Relaxed surfaces of Nb5Hf2Ga3Al20 (Cmmm)

Miller indices refer to the conventional cell with roughly a = 3.9 Å, b = 64.6 Å, c = 3.9 Å. A slab's termination, or an adsorbate's site, needn't be the most stable one. Unless it was free, the lattice is the bulk crystal's, which may come from another functional.

A (010) slab (20 Al, 3 Ga, 2 Hf and 5 Nb atoms), relaxed in RPBE:
30
Lattice="3.9114 0 0 0 3.9192 0 0 0 45.6266" pbc="T T F"
Al 0 0 7.511
Al 1.956 1.96 7.512
Hf 1.956 0 9.671
Al 0 1.96 9.704
Al 0 0 11.925
Al 1.956 1.96 11.925
Al 1.956 0 14.064
Nb 0 1.96 14.101
Al 0 0 16.251
Al 1.956 1.96 16.251
Nb 1.956 0 18.447
Ga 0 1.96 18.431
Al 0 0 20.628
Al 1.956 1.96 20.628
Ga 1.956 0 22.813
Nb 0 1.96 22.813
Al 0 0 24.999
Al 1.956 1.96 24.999
Nb 1.956 0 27.179
Ga 0 1.96 27.196
Al 0 0 29.375
Al 1.956 1.96 29.376
Nb 0 1.96 31.525
Al 1.956 0 31.563
Al 0 0 33.701
Al 1.956 1.96 33.701
Al 0 1.96 35.923
Hf 1.956 0 35.956
Al 0 0 38.115
Al 1.956 1.96 38.114

A (010) slab with H added as an adsorbate (80 Al, 12 Ga, 1 H, 8 Hf and 20 Nb atoms), relaxed in RPBE with the first 64 atoms held:
121
Lattice="0 7.8384 0 -7.8227 -3.9192 0 0 0 45.6266" pbc="T T F"
Al -5.867 -1.96 6.262
Al -3.911 0 6.261
Al 0 0 6.261
Al -5.867 1.96 6.262
Al -1.956 1.96 6.262
Al -3.911 3.919 6.261
Al 0 3.919 6.261
Al -1.956 5.879 6.262
Hf -5.867 0 8.421
Hf -1.956 0 8.421
Hf -5.867 3.919 8.421
Hf -1.956 3.919 8.421
Al -3.911 -1.96 8.454
Al -3.911 1.96 8.454
Al 0 1.96 8.454
Al 0 5.879 8.454
Al -5.867 -1.96 10.675
Al -3.911 0 10.675
Al 0 0 10.675
Al -5.867 1.96 10.675
Al -1.956 1.96 10.675
Al -3.911 3.919 10.675
Al 0 3.919 10.675
Al -1.956 5.879 10.675
Al -5.867 0 12.814
Al -1.956 0 12.814
Al -5.867 3.919 12.814
Al -1.956 3.919 12.814
Nb -3.911 -1.96 12.851
Nb -3.911 1.96 12.851
Nb 0 1.96 12.851
Nb 0 5.879 12.851
Al -5.867 -1.96 15.001
Al -3.911 0 15.001
Al 0 0 15.001
Al -5.867 1.96 15.001
Al -1.956 1.96 15.001
Al -3.911 3.919 15.001
Al 0 3.919 15.001
Al -1.956 5.879 15.001
Ga -3.911 -1.96 17.181
Nb -5.867 0 17.197
Nb -1.956 0 17.197
Ga -3.911 1.96 17.181
Ga 0 1.96 17.181
Nb -5.867 3.919 17.197
Nb -1.956 3.919 17.197
Ga 0 5.879 17.181
Al -5.867 -1.96 19.378
Al -3.911 0 19.378
Al 0 0 19.378
Al -5.867 1.96 19.378
Al -1.956 1.96 19.378
Al -3.911 3.919 19.378
Al 0 3.919 19.378
Al -1.956 5.879 19.378
Nb -3.911 -1.96 21.563
Ga -5.867 0 21.563
Ga -1.956 0 21.563
Nb -3.911 1.96 21.563
Nb 0 1.96 21.563
Ga -5.867 3.919 21.563
Ga -1.956 3.919 21.563
Nb 0 5.879 21.563
Al -5.867 -1.96 23.748
Al -3.911 0 23.749
Al 0 0 23.749
Al -5.867 1.96 23.748
Al -1.956 1.96 23.748
Al -3.911 3.919 23.749
Al 0 3.919 23.749
Al -1.956 5.879 23.748
Ga -3.912 -1.96 25.945
Nb -5.867 0.001 25.93
Nb -1.956 0 25.93
Ga -3.911 1.96 25.944
Ga 0 1.96 25.945
Nb -5.867 3.919 25.93
Nb -1.956 3.919 25.93
Ga -0.001 5.879 25.944
Al -7.821 -3.919 28.124
Al -5.867 -1.96 28.125
Al -7.821 0 28.124
Al -3.913 0 28.124
Al -5.867 1.96 28.127
Al -1.955 1.96 28.125
Al -3.913 3.919 28.124
Al -1.956 5.879 28.125
Nb -7.816 -1.96 30.273
Nb -3.919 -1.96 30.273
Al -5.867 -0.002 30.318
Al -1.956 0 30.311
Nb -7.819 1.96 30.281
Nb -3.915 1.96 30.281
Al -5.867 3.922 30.318
Al -1.956 3.919 30.311
Al -1.954 1.96 32.441
Al -1.957 5.879 32.441
Al -7.817 -3.912 32.452
Al -5.867 -1.96 32.466
Al -7.817 -0.007 32.452
Al -3.917 -0.007 32.452
Al -5.867 1.96 32.461
Al -3.917 3.926 32.452
Hf -1.956 0 34.653
Al -3.903 1.96 34.662
Al -0.013 1.96 34.727
Hf -1.956 3.919 34.653
Al -3.898 5.879 34.727
Al -0.009 5.879 34.662
Hf -5.867 -0.013 34.757
Hf -5.867 3.932 34.757
Al -3.852 0.061 36.836
Al -3.852 3.858 36.836
Al -0.059 3.98 36.836
Al -0.059 7.778 36.836
Al -5.867 1.96 36.871
Al -1.874 1.96 36.868
Al -2.038 5.879 36.868
Al -5.867 -1.96 36.993
H -5.867 -1.96 38.604

A (010) slab with H added as an adsorbate (80 Al, 12 Ga, 1 H, 8 Hf and 20 Nb atoms), relaxed in RPBE with the first 64 atoms held:
121
Lattice="0 7.8384 0 -7.8227 -3.9192 0 0 0 45.6266" pbc="T T F"
Al -5.867 -1.96 6.262
Al -3.911 0 6.261
Al 0 0 6.261
Al -5.867 1.96 6.262
Al -1.956 1.96 6.262
Al -3.911 3.919 6.261
Al 0 3.919 6.261
Al -1.956 5.879 6.262
Hf -5.867 0 8.421
Hf -1.956 0 8.421
Hf -5.867 3.919 8.421
Hf -1.956 3.919 8.421
Al -3.911 -1.96 8.454
Al -3.911 1.96 8.454
Al 0 1.96 8.454
Al 0 5.879 8.454
Al -5.867 -1.96 10.675
Al -3.911 0 10.675
Al 0 0 10.675
Al -5.867 1.96 10.675
Al -1.956 1.96 10.675
Al -3.911 3.919 10.675
Al 0 3.919 10.675
Al -1.956 5.879 10.675
Al -5.867 0 12.814
Al -1.956 0 12.814
Al -5.867 3.919 12.814
Al -1.956 3.919 12.814
Nb -3.911 -1.96 12.851
Nb -3.911 1.96 12.851
Nb 0 1.96 12.851
Nb 0 5.879 12.851
Al -5.867 -1.96 15.001
Al -3.911 0 15.001
Al 0 0 15.001
Al -5.867 1.96 15.001
Al -1.956 1.96 15.001
Al -3.911 3.919 15.001
Al 0 3.919 15.001
Al -1.956 5.879 15.001
Ga -3.911 -1.96 17.181
Nb -5.867 0 17.197
Nb -1.956 0 17.197
Ga -3.911 1.96 17.181
Ga 0 1.96 17.181
Nb -5.867 3.919 17.197
Nb -1.956 3.919 17.197
Ga 0 5.879 17.181
Al -5.867 -1.96 19.378
Al -3.911 0 19.378
Al 0 0 19.378
Al -5.867 1.96 19.378
Al -1.956 1.96 19.378
Al -3.911 3.919 19.378
Al 0 3.919 19.378
Al -1.956 5.879 19.378
Nb -3.911 -1.96 21.563
Ga -5.867 0 21.563
Ga -1.956 0 21.563
Nb -3.911 1.96 21.563
Nb 0 1.96 21.563
Ga -5.867 3.919 21.563
Ga -1.956 3.919 21.563
Nb 0 5.879 21.563
Al -5.867 -1.959 23.748
Al -3.912 0 23.748
Al 0 0.001 23.749
Al -5.867 1.96 23.748
Al -1.956 1.96 23.748
Al -3.912 3.92 23.749
Al 0 3.919 23.749
Al -1.956 5.879 23.748
Ga -3.912 -1.958 25.944
Nb -5.868 0 25.93
Nb -1.956 0.001 25.93
Ga -3.912 1.96 25.944
Ga -0.001 1.961 25.945
Nb -5.868 3.92 25.93
Nb -1.956 3.92 25.93
Ga 0 5.88 25.944
Al -5.868 -1.957 28.125
Al -3.912 0.002 28.125
Al 0 0.001 28.125
Al -5.868 1.96 28.125
Al -1.956 1.96 28.125
Al -3.912 3.92 28.124
Al -0.002 3.921 28.125
Al -1.957 5.881 28.125
Nb -3.913 -1.952 30.279
Al -5.871 0.002 30.317
Al -1.954 0.002 30.316
Nb -3.91 1.955 30.273
Nb -0.003 1.962 30.28
Al -5.867 3.922 30.315
Al -1.958 3.921 30.318
Nb -0.001 5.882 30.278
Al -5.868 1.96 32.449
Al -3.915 3.927 32.444
Al -5.872 -1.952 32.458
Al -3.911 0 32.455
Al -0.003 0.006 32.46
Al -1.952 1.961 32.457
Al -0.004 3.916 32.46
Al -1.959 5.886 32.452
Al -3.927 1.96 34.647
Al -3.927 -1.942 34.7
Hf -5.897 -0.001 34.743
Hf -5.854 3.916 34.663
Hf -1.965 3.934 34.683
Al -0.008 5.908 34.676
Al -7.821 -1.96 34.784
Hf -1.957 0.024 34.75
Al -5.852 1.969 36.848
Al -3.917 3.94 36.816
Al -5.871 -2.003 36.91
Al -3.937 -0.007 36.875
Al -2.008 2.021 36.916
Al -7.77 3.918 36.909
Al -0.07 3.967 36.925
Al -1.97 5.904 36.858
H -0.942 2.883 38.082

A (010) slab with N added as an adsorbate (80 Al, 12 Ga, 8 Hf, 1 N and 20 Nb atoms), relaxed in RPBE with the first 64 atoms held:
121
Lattice="0 7.8384 0 -7.8227 -3.9192 0 0 0 45.6266" pbc="T T F"
Al -5.867 -1.96 6.262
Al -3.911 0 6.261
Al 0 0 6.261
Al -5.867 1.96 6.262
Al -1.956 1.96 6.262
Al -3.911 3.919 6.261
Al 0 3.919 6.261
Al -1.956 5.879 6.262
Hf -5.867 0 8.421
Hf -1.956 0 8.421
Hf -5.867 3.919 8.421
Hf -1.956 3.919 8.421
Al -3.911 -1.96 8.454
Al -3.911 1.96 8.454
Al 0 1.96 8.454
Al 0 5.879 8.454
Al -5.867 -1.96 10.675
Al -3.911 0 10.675
Al 0 0 10.675
Al -5.867 1.96 10.675
Al -1.956 1.96 10.675
Al -3.911 3.919 10.675
Al 0 3.919 10.675
Al -1.956 5.879 10.675
Al -5.867 0 12.814
Al -1.956 0 12.814
Al -5.867 3.919 12.814
Al -1.956 3.919 12.814
Nb -3.911 -1.96 12.851
Nb -3.911 1.96 12.851
Nb 0 1.96 12.851
Nb 0 5.879 12.851
Al -5.867 -1.96 15.001
Al -3.911 0 15.001
Al 0 0 15.001
Al -5.867 1.96 15.001
Al -1.956 1.96 15.001
Al -3.911 3.919 15.001
Al 0 3.919 15.001
Al -1.956 5.879 15.001
Ga -3.911 -1.96 17.181
Nb -5.867 0 17.197
Nb -1.956 0 17.197
Ga -3.911 1.96 17.181
Ga 0 1.96 17.181
Nb -5.867 3.919 17.197
Nb -1.956 3.919 17.197
Ga 0 5.879 17.181
Al -5.867 -1.96 19.378
Al -3.911 0 19.378
Al 0 0 19.378
Al -5.867 1.96 19.378
Al -1.956 1.96 19.378
Al -3.911 3.919 19.378
Al 0 3.919 19.378
Al -1.956 5.879 19.378
Nb -3.911 -1.96 21.563
Ga -5.867 0 21.563
Ga -1.956 0 21.563
Nb -3.911 1.96 21.563
Nb 0 1.96 21.563
Ga -5.867 3.919 21.563
Ga -1.956 3.919 21.563
Nb 0 5.879 21.563
Al -5.868 -1.96 23.747
Al -3.911 0 23.747
Al 0 0 23.747
Al -5.867 1.96 23.747
Al -1.956 1.96 23.747
Al -3.911 3.919 23.747
Al 0 3.919 23.747
Al -1.955 5.879 23.747
Ga -3.911 -1.96 25.939
Nb -5.867 0 25.93
Nb -1.955 0 25.93
Ga -3.911 1.96 25.938
Ga 0 1.96 25.938
Nb -5.867 3.919 25.93
Nb -1.955 3.919 25.93
Ga 0 5.879 25.938
Al -5.865 -1.96 28.122
Al -3.911 0 28.121
Al 0 0 28.122
Al -5.865 1.96 28.123
Al -1.958 1.96 28.123
Al -3.911 3.919 28.121
Al 0 3.919 28.122
Al -1.957 5.879 28.122
Nb -7.821 -1.96 30.278
Nb -3.911 -1.96 30.272
Al -5.868 0 30.305
Al -1.955 0 30.305
Nb -3.911 1.96 30.272
Al -5.868 3.919 30.305
Al -1.955 3.919 30.305
Nb -0.002 5.879 30.278
Al -3.911 0.002 32.444
Al 0 0 32.448
Al -5.877 1.96 32.441
Al -1.945 1.96 32.441
Al -3.911 3.918 32.444
Al 0 3.919 32.448
Al -5.87 -1.96 32.453
Al -1.953 5.879 32.453
Al -7.817 -1.96 34.648
Al -3.911 -1.96 34.636
Al -3.911 1.96 34.578
Al -0.006 5.879 34.648
Hf -5.881 0.016 34.714
Hf -1.942 0.016 34.714
Hf -5.881 3.903 34.714
Hf -1.942 3.903 34.714
Al -5.783 -1.96 36.838
Al -3.911 -0.095 36.833
Al -3.911 4.014 36.833
Al -2.039 5.879 36.838
Al 0 0 36.894
Al -5.808 1.96 36.892
Al -2.014 1.96 36.892
Al 0 3.919 36.894
N -3.911 -1.96 37.582

A (010) slab with N added as an adsorbate (80 Al, 12 Ga, 8 Hf, 1 N and 20 Nb atoms), relaxed in RPBE with the first 64 atoms held:
121
Lattice="0 7.8384 0 -7.8227 -3.9192 0 0 0 45.6266" pbc="T T F"
Al -5.867 -1.96 6.262
Al -3.911 0 6.261
Al 0 0 6.261
Al -5.867 1.96 6.262
Al -1.956 1.96 6.262
Al -3.911 3.919 6.261
Al 0 3.919 6.261
Al -1.956 5.879 6.262
Hf -5.867 0 8.421
Hf -1.956 0 8.421
Hf -5.867 3.919 8.421
Hf -1.956 3.919 8.421
Al -3.911 -1.96 8.454
Al -3.911 1.96 8.454
Al 0 1.96 8.454
Al 0 5.879 8.454
Al -5.867 -1.96 10.675
Al -3.911 0 10.675
Al 0 0 10.675
Al -5.867 1.96 10.675
Al -1.956 1.96 10.675
Al -3.911 3.919 10.675
Al 0 3.919 10.675
Al -1.956 5.879 10.675
Al -5.867 0 12.814
Al -1.956 0 12.814
Al -5.867 3.919 12.814
Al -1.956 3.919 12.814
Nb -3.911 -1.96 12.851
Nb -3.911 1.96 12.851
Nb 0 1.96 12.851
Nb 0 5.879 12.851
Al -5.867 -1.96 15.001
Al -3.911 0 15.001
Al 0 0 15.001
Al -5.867 1.96 15.001
Al -1.956 1.96 15.001
Al -3.911 3.919 15.001
Al 0 3.919 15.001
Al -1.956 5.879 15.001
Ga -3.911 -1.96 17.181
Nb -5.867 0 17.197
Nb -1.956 0 17.197
Ga -3.911 1.96 17.181
Ga 0 1.96 17.181
Nb -5.867 3.919 17.197
Nb -1.956 3.919 17.197
Ga 0 5.879 17.181
Al -5.867 -1.96 19.378
Al -3.911 0 19.378
Al 0 0 19.378
Al -5.867 1.96 19.378
Al -1.956 1.96 19.378
Al -3.911 3.919 19.378
Al 0 3.919 19.378
Al -1.956 5.879 19.378
Nb -3.911 -1.96 21.563
Ga -5.867 0 21.563
Ga -1.956 0 21.563
Nb -3.911 1.96 21.563
Nb 0 1.96 21.563
Ga -5.867 3.919 21.563
Ga -1.956 3.919 21.563
Nb 0 5.879 21.563
Al -5.867 -1.96 23.747
Al -3.912 0 23.748
Al 0 0 23.748
Al -5.867 1.96 23.747
Al -1.956 1.959 23.747
Al -3.911 3.919 23.748
Al 0 3.919 23.748
Al -1.956 5.879 23.747
Ga -3.911 -1.96 25.942
Nb -5.866 0 25.929
Nb -1.956 0 25.932
Ga -3.911 1.96 25.942
Ga 0 1.96 25.942
Nb -5.868 3.919 25.929
Nb -1.956 3.919 25.931
Ga 0 5.878 25.942
Al -5.867 -1.96 28.123
Al -7.82 0 28.122
Al -3.91 0 28.124
Al -0.002 0 28.124
Al -5.867 1.96 28.123
Al -1.956 1.961 28.124
Al -3.914 3.919 28.122
Al -1.956 5.877 28.124
Nb -7.82 -1.954 30.278
Al -5.864 0 30.308
Al -1.956 0 30.316
Nb -7.82 1.954 30.278
Nb -3.914 1.965 30.278
Al -5.87 3.919 30.308
Al -1.956 3.919 30.308
Nb -3.914 5.873 30.278
Al -3.908 0 32.442
Al -0.004 0 32.442
Al -1.956 1.958 32.447
Al -1.956 5.88 32.447
Al -5.867 -1.96 32.454
Al -7.82 0 32.46
Al -5.867 1.96 32.454
Al -3.914 3.919 32.46
Al -7.811 -1.937 34.719
Hf -5.835 0 34.715
Hf -1.956 0 34.664
Al -7.811 1.937 34.719
Al -3.923 1.982 34.719
Hf -5.899 3.919 34.715
Al -3.923 5.856 34.719
Hf -1.956 3.919 34.764
Al -5.867 -1.96 36.916
Al -7.757 0 36.936
Al -3.929 0 36.895
Al -5.867 1.96 36.916
Al -1.956 1.989 36.909
Al -7.805 3.919 36.895
Al -3.978 3.919 36.936
Al -1.956 5.85 36.909
N -1.956 0 37.182
